Relaxed structures from a DFT study of the gas-phase ligand exchange Pt(MeCp)(CH3)3 + AlCl3 → Pt(CH3)3Cl + Al(MeCp)Cl2

They can include metastable forms and fragments. Learned potentials proposed many of the starting structures.

A free molecule (9 C, 16 H and 1 Pt atoms, singlet), relaxed in ωB97X-D3(BJ):
26
pbc="F F F"
Pt 0.296 -0.275 -0.31
C 0.356 -0.753 -2.303
H 0.571 -1.827 -2.416
H -0.623 -0.534 -2.757
H 1.126 -0.185 -2.844
C 2.318 -0.618 -0.335
H 2.504 -1.703 -0.33
H 2.778 -0.172 0.561
H 2.801 -0.189 -1.225
C 0.749 1.632 -0.891
H 1.044 2.216 -0.005
H -0.143 2.094 -1.344
H 1.569 1.671 -1.621
C -1.555 1.78 1.651
H -2.368 1.836 2.392
H -1.867 2.344 0.76
H -0.671 2.276 2.079
C -1.256 0.35 1.309
C -0.267 -0.472 1.922
H 0.397 -0.17 2.731
C -0.344 -1.782 1.33
H 0.271 -2.641 1.594
C -1.362 -1.756 0.347
H -1.66 -2.591 -0.288
C -1.92 -0.433 0.312
H -2.744 -0.096 -0.317

A free molecule (3 C, 1 Cl, 9 H and 1 Pt atoms, singlet), relaxed in ωB97X-D3(BJ):
14
pbc="F F F"
Pt -0.969 0.21 -0.01
C 0.254 0.25 -1.589
H 0.313 1.297 -1.915
H -0.239 -0.364 -2.361
H 1.249 -0.156 -1.363
C -0.194 -1.622 0.416
H -0.589 -2.35 -0.314
H 0.905 -1.683 0.398
H -0.537 -1.921 1.423
C 0.38 0.967 1.255
H 1.368 0.501 1.143
H 0.421 2.047 1.06
H -0.017 0.774 2.265
Cl -2.347 2.05 -0.408

An intermediate (1 Al, 9 C, 3 Cl, 16 H and 1 Pt atoms, singlet), relaxed in ωB97X-D3(BJ):
30
pbc="F F F"
Pt 0.247 1.199 0.486
C -0.127 2.836 -0.637
H 0.648 3.606 -0.52
H -0.18 2.544 -1.697
H -1.098 3.248 -0.322
C 2.166 1.23 -0.173
H 2.502 0.185 -0.233
H 2.808 1.782 0.527
H 2.235 1.699 -1.165
C 0.848 2.425 1.989
H 1.472 1.842 2.682
H 1.42 3.282 1.61
H -0.049 2.781 2.513
C -0.578 -3.84 -0.354
H 0.31 -4.385 -0.705
H -0.615 -3.919 0.745
H -1.476 -4.348 -0.741
C -0.54 -2.407 -0.799
C 0.501 -1.758 -1.414
H 1.468 -2.2 -1.659
C 0.125 -0.385 -1.669
H 0.707 0.326 -2.255
C -1.155 -0.177 -1.181
H -1.797 0.681 -1.381
C -1.617 -1.431 -0.547
H -2.663 -1.735 -0.694
Al -1.507 -1.007 1.4
Cl -2.556 -2.302 2.683
Cl -2.109 1.09 1.586
Cl 0.611 -0.859 1.924

The reactants' complex (1 Al, 9 C, 3 Cl, 16 H and 1 Pt atoms, singlet), relaxed in ωB97X-D3(BJ):
30
pbc="F F F"
Pt 0.502 -0.088 -0.872
C 0.308 -0.37 -2.877
H 0.269 -1.453 -3.065
H -0.633 0.1 -3.2
H 1.142 0.064 -3.443
C 2.48 -0.486 -1.18
H 2.598 -1.528 -1.514
H 3.003 -0.354 -0.22
H 2.937 0.18 -1.925
C 0.905 1.852 -1.348
H 1.353 2.332 -0.463
H -0.041 2.36 -1.594
H 1.596 1.958 -2.194
C -1.606 1.776 1.047
H -2.316 1.755 1.887
H -2.119 2.183 0.165
H -0.784 2.449 1.327
C -1.109 0.392 0.772
C 0.002 -0.278 1.448
H 0.809 0.242 1.976
C 0.119 -1.608 0.851
H 0.857 -2.356 1.132
C -0.932 -1.77 -0.061
H -1.164 -2.681 -0.609
C -1.678 -0.536 -0.12
H -2.575 -0.364 -0.714
Al -0.859 -0.865 3.363
Cl -2.74 -1.708 2.931
Cl -0.929 0.989 4.378
Cl 0.603 -2.187 4.121
